Relaxed structures from a DFT study of the aqueous equilibrium [Si(C4H4O6)(OH)3]⁻ ⇌ [Si(C4H3O6)(OH)3]²⁻ + H⁺; ligand, in any protonation state: L-tartrate

They can include metastable forms and fragments. Learned potentials proposed many of the starting structures.

A dissolved species (4 C, 6 H, 9 O and 1 Si atoms, charge -2, singlet), relaxed in B3LYP-D4 in a continuum of water:
20
pbc="F F F"
Si -1.616 -0.691 0.602
O 0.408 2.851 -1.396
C 0.198 1.64 -1.62
O -0.716 1.159 -2.358
C 1.131 0.611 -0.939
O 0.93 -0.69 -1.47
C 0.905 0.602 0.583
O -0.464 0.433 0.917
C 1.856 -0.428 1.247
O 3.064 -0.097 1.285
O 1.382 -1.516 1.685
H 2.17 0.934 -1.117
H 1.202 1.59 0.961
O -2.867 -0.427 1.634
O -0.994 -2.183 0.823
O -2.289 -0.49 -0.869
H 0.278 -0.593 -2.188
H -1.781 0.066 -1.511
H -2.741 -0.687 2.559
H -0.056 -2.084 1.172

A dissolved species (4 C, 6 H, 9 O and 1 Si atoms, charge -2, singlet), relaxed in B3LYP-D4 in a continuum of water:
20
pbc="F F F"
Si 1.185 0.194 1.351
O 1.591 -1.166 -0.029
C 0.964 -0.991 -1.14
O 1.066 -1.71 -2.139
C 0.052 0.235 -1.098
O 0.226 0.866 0.148
C -1.415 -0.164 -1.319
O -1.807 -1.171 -0.402
C -2.337 1.072 -1.184
O -3.188 1.019 -0.255
O -2.167 2.014 -1.995
H 0.35 0.914 -1.914
H -1.506 -0.544 -2.351
O 0.751 1.431 2.436
O 2.831 0.495 1.402
O 0.631 -1.067 2.302
H 0.747 -1.943 1.908
H 3.359 -0.093 0.843
H -2.507 -0.747 0.135
H 1.174 1.358 3.302

A dissolved species (4 C, 6 H, 9 O and 1 Si atoms, charge -2, singlet), relaxed in B3LYP-D4 in a continuum of water:
20
pbc="F F F"
Si -0.261 -1.114 1.466
O -0.696 3.119 -0.104
C -1.143 1.98 -0.351
O -2.262 1.514 0.025
C -0.26 1.027 -1.191
O -0.986 -0.125 -1.591
C 0.993 0.614 -0.398
O 0.668 0.107 0.887
C 1.865 -0.338 -1.258
O 1.901 -1.571 -0.975
O 2.477 0.204 -2.208
H 0.081 1.585 -2.078
H 1.589 1.523 -0.236
O 0.158 -1.36 3.035
O -0.001 -2.461 0.582
O -1.836 -0.701 1.553
H 0.997 -1.815 3.204
H -2.116 0.071 1.001
H 0.734 -2.269 -0.076
H -1.902 0.009 -1.287

A dissolved species (4 C, 6 H, 9 O and 1 Si atoms, charge -2, singlet), relaxed in B3LYP-D4 in a continuum of water:
20
pbc="F F F"
Si -0.19 -1.135 1.464
O -2.243 1.43 -0.039
C -1.132 1.909 -0.422
O -0.709 3.063 -0.201
C -0.227 0.954 -1.234
O -0.929 -0.221 -1.609
C 1.03 0.584 -0.428
O 0.711 0.097 0.866
C 1.924 -0.369 -1.264
O 1.983 -1.595 -0.956
O 2.529 0.165 -2.223
H 0.106 1.497 -2.134
H 1.607 1.508 -0.283
O 0.306 -1.427 3.003
O 0.098 -2.496 0.617
O -1.774 -0.741 1.534
H -0.008 -0.832 3.7
H -2.066 0.012 0.961
H 0.831 -2.305 -0.042
H -1.848 -0.099 -1.31

A dissolved species with 12 outer waters (4 C, 30 H, 21 O and 1 Si atoms, charge -2, singlet), relaxed in B3LYP-D4 in a continuum of water:
56
pbc="F F F"
Si 1.063 0.488 1.227
O 1.673 -0.736 -0.091
C 1.078 -0.693 -1.222
O 1.343 -1.447 -2.17
C 0.021 0.406 -1.26
O 0.061 1.054 -0.01
C -1.389 -0.139 -1.556
O -1.757 -1.2 -0.703
C -2.383 1.04 -1.52
O -3.195 1.1 -0.562
O -2.287 1.882 -2.455
H 0.29 1.11 -2.065
H -1.378 -0.539 -2.58
O 0.382 1.666 2.27
O 2.646 0.983 1.424
O 0.622 -0.832 2.171
H 0.935 -1.722 1.863
H 3.333 0.398 1.023
H -1.941 -0.909 0.225
H 0.679 1.616 3.189
O 0.319 -0.988 -4.746
H -0.075 -0.087 -4.724
H 0.639 -1.139 -3.831
O -0.649 -3.686 -0.463
H -1.034 -2.786 -0.597
H -1.392 -4.236 -0.175
O -2.369 1.879 2.065
H -1.382 1.866 2.118
H -2.574 1.734 1.12
O -0.76 1.593 -4.666
H -1.319 1.677 -3.849
H -1.362 1.778 -5.402
O 1.397 -0.423 4.851
H 1.07 -0.647 3.953
H 2.127 0.21 4.673
O 1.391 -3.358 1.36
H 0.631 -3.53 0.753
H 2.147 -3.259 0.747
O -2.152 -0.946 2.01
H -1.186 -0.986 2.193
H -2.377 -0.006 2.184
O 3.366 -2.934 -0.734
H 3.829 -3.622 -1.237
H 2.725 -2.529 -1.359
O -3.853 4.154 -2.441
H -4.384 3.975 -1.638
H -3.272 3.357 -2.483
O 4.634 -0.686 0.422
H 4.236 -1.498 0.033
H 5.211 -1.005 1.132
O -5.062 3.037 -0.123
H -4.381 2.335 -0.288
H -4.798 3.443 0.716
O 3.391 1.415 4.027
H 3.183 1.294 3.067
H 4.292 1.075 4.132

A dissolved species with 12 outer waters (4 C, 30 H, 21 O and 1 Si atoms, charge -2, singlet), relaxed in B3LYP-D4 in a continuum of water:
56
pbc="F F F"
Si -1.917 -0.386 -0.034
O -0.139 3.236 -2.161
C -0.019 1.987 -2.17
O -0.543 1.194 -3.004
C 0.835 1.347 -1.057
O 1.053 -0.03 -1.316
C 0.144 1.532 0.308
O -1.182 1.039 0.311
C 1.037 0.946 1.423
O 2.054 1.614 1.713
O 0.717 -0.164 1.948
H 1.796 1.885 -1.019
H 0.085 2.613 0.493
O -3.382 -0.409 0.667
O -0.987 -1.614 0.516
O -2.221 -0.514 -1.639
H 0.712 -0.211 -2.211
H -1.612 -0.02 -2.238
H -3.409 -0.737 1.609
H -0.263 -1.244 1.09
O -2.853 1.794 -4.455
H -2.007 1.591 -3.993
H -3.532 1.324 -3.922
O 4.365 0.156 1.956
H 3.986 -0.732 2.12
H 3.562 0.732 1.963
O 0.681 -3.891 2.874
H 0.968 -4.599 3.47
H 1.487 -3.337 2.707
O -2.322 4.382 -3.464
H -1.523 4.038 -3.002
H -2.683 3.569 -3.88
O 2.641 -2.104 2.199
H 1.987 -1.367 2.255
H 2.662 -2.281 1.225
O 2.379 -2.446 -0.524
H 1.968 -1.587 -0.75
H 1.62 -3.065 -0.417
O 1.308 4.916 -0.537
H 0.796 4.293 -1.107
H 1.368 5.731 -1.057
O -4.602 0.318 -2.793
H -5.069 0.887 -2.162
H -3.827 -0.025 -2.293
O -3.346 -1.311 3.193
H -2.4 -1.48 3.447
H -3.781 -2.176 3.254
O 4.768 0.129 -0.791
H 4.654 0.154 0.19
H 5.179 0.978 -1.01
O -0.724 -1.644 3.893
H -0.249 -0.983 3.351
H -0.329 -2.497 3.607
O 0.155 -4.068 0.084
H -0.392 -3.251 0.104
H 0.346 -4.213 1.035
